Relaxed structures: ZrCl2Br2

Superlattices of ZrCl2Br2 and TiCl2Br2 were built with (001) interfaces. Each has n planes of Zr and then n of Ti, and n was varied. Indices refer to the conventional cell of the ordered crystal (P2/c). Each stands free: its atoms and lattice relaxed, so the two kinds of layer share one in-plane lattice. The two pure crystals are given unstrained, in the same structure.

ZrCl2Br2 (P2/c), relaxed in HSE06+D3 (VASP) (doubtful: two programs disagree under rev-vdW-DF2):
{"group": "P2/c", "cell": {"a": 6.527, "b": 8.162, "c": 6.285, "beta": 104.11}, "sites": [["Br", "4g", 0.2585, 0.3461, 0.4637], ["Cl", "4g", 0.2152, 0.0959, 0.9794], ["Zr", "2e", 0, 0.1506, 0.25]]}

ZrTiCl4Br4 (P2), 1 + 1 superlattice, relaxed in rev-vdW-DF2 (VASP) (doubtful: two programs disagree under rev-vdW-DF2):
{"group": "P2", "cell": {"a": 6.058, "b": 7.818, "c": 6.182, "beta": 103.08}, "sites": [["Br", "2e", 0.2212, 0.3606, 0.2707], ["Br", "2e", 0.2829, 0.6512, 0.7504], ["Cl", "2e", 0.2338, 0.895, 0.2231], ["Cl", "2e", 0.2813, 0.0942, 0.773], ["Ti", "1c", 0.5, 0.845, 0], ["Zr", "1a", 0, 0.1531, 0]]}

ZrTiCl4Br4 (P2), 1 + 1 superlattice, relaxed in r2SCAN+D3(BJ) (VASP) (doubtful: two programs disagree under rev-vdW-DF2):
{"group": "P2", "cell": {"a": 6.082, "b": 7.811, "c": 6.22, "beta": 103.64}, "sites": [["Br", "2e", 0.2196, 0.3594, 0.2707], ["Br", "2e", 0.2841, 0.6522, 0.7512], ["Cl", "2e", 0.2366, 0.895, 0.221], ["Cl", "2e", 0.2791, 0.0941, 0.7754], ["Ti", "1c", 0.5, 0.8458, 0], ["Zr", "1a", 0, 0.1527, 0]]}

ZrTiCl4Br4 (P-1), 2 + 2 superlattice, relaxed in rev-vdW-DF2 (VASP) (doubtful: two programs disagree under rev-vdW-DF2):
{"group": "P-1", "cell": {"a": 6.201, "b": 7.835, "c": 12.116, "alpha": 90.1, "beta": 103.65, "gamma": 90.2}, "sites": [["Br", "2i", 0.252, 0.6548, 0.4857], ["Br", "2i", 0.254, 0.3467, 0.7296], ["Br", "2i", 0.2647, 0.6385, 0.9866], ["Br", "2i", 0.2674, 0.3623, 0.2437], ["Cl", "2i", 0.218, 0.0996, 0.4887], ["Cl", "2i", 0.2197, 0.8978, 0.2457], ["Cl", "2i", 0.2309, 0.9044, 0.7336], ["Cl", "2i", 0.2321, 0.0995, 0.9903], ["Ti", "2i", 0.002, 0.1522, 0.6212], ["Zr", "2i", 0.0011, 0.8445, 0.8709]]}

ZrTiCl4Br4 (P-1), 2 + 2 superlattice, relaxed in r2SCAN+D3(BJ) (VASP) (doubtful: two programs disagree under rev-vdW-DF2):
{"group": "P-1", "cell": {"a": 6.239, "b": 7.831, "c": 12.162, "alpha": 90.09, "beta": 104.35, "gamma": 90.21}, "sites": [["Br", "2i", 0.251, 0.656, 0.4858], ["Br", "2i", 0.253, 0.3453, 0.7294], ["Br", "2i", 0.2645, 0.6393, 0.9859], ["Br", "2i", 0.2683, 0.3613, 0.2432], ["Cl", "2i", 0.2163, 0.0995, 0.4903], ["Cl", "2i", 0.2185, 0.8981, 0.2475], ["Cl", "2i", 0.228, 0.9043, 0.7349], ["Cl", "2i", 0.2301, 0.0991, 0.9918], ["Ti", "2i", 0.0016, 0.1511, 0.6212], ["Zr", "2i", 0.0004, 0.8447, 0.8709]]}

TiCl2Br2 (P2/c), relaxed in HSE06+D3 (VASP) (doubtful: two programs disagree under rev-vdW-DF2):
{"group": "P2/c", "cell": {"a": 6.309, "b": 7.922, "c": 5.971, "beta": 103.65}, "sites": [["Br", "4g", 0.2494, 0.339, 0.4597], ["Cl", "4g", 0.2127, 0.0953, 0.9831], ["Ti", "2e", 0, 0.1475, 0.25]]}

TiCl2Br2 (P2/c), relaxed in rev-vdW-DF2 (VASP) (doubtful: two programs disagree under rev-vdW-DF2):
{"group": "P2/c", "cell": {"a": 6.074, "b": 7.702, "c": 5.916, "beta": 102.49}, "sites": [["Br", "4g", 0.2569, 0.351, 0.4648], ["Cl", "4g", 0.223, 0.0993, 0.9766], ["Ti", "2e", 0, 0.1525, 0.25]]}

TiCl2Br2 (P2/c), relaxed in r2SCAN+D3(BJ) (VASP) (doubtful: two programs disagree under rev-vdW-DF2):
{"group": "P2/c", "cell": {"a": 6.111, "b": 7.688, "c": 5.936, "beta": 103.26}, "sites": [["Br", "4g", 0.2561, 0.35, 0.4645], ["Cl", "4g", 0.2212, 0.0993, 0.9798], ["Ti", "2e", 0, 0.1515, 0.25]]}
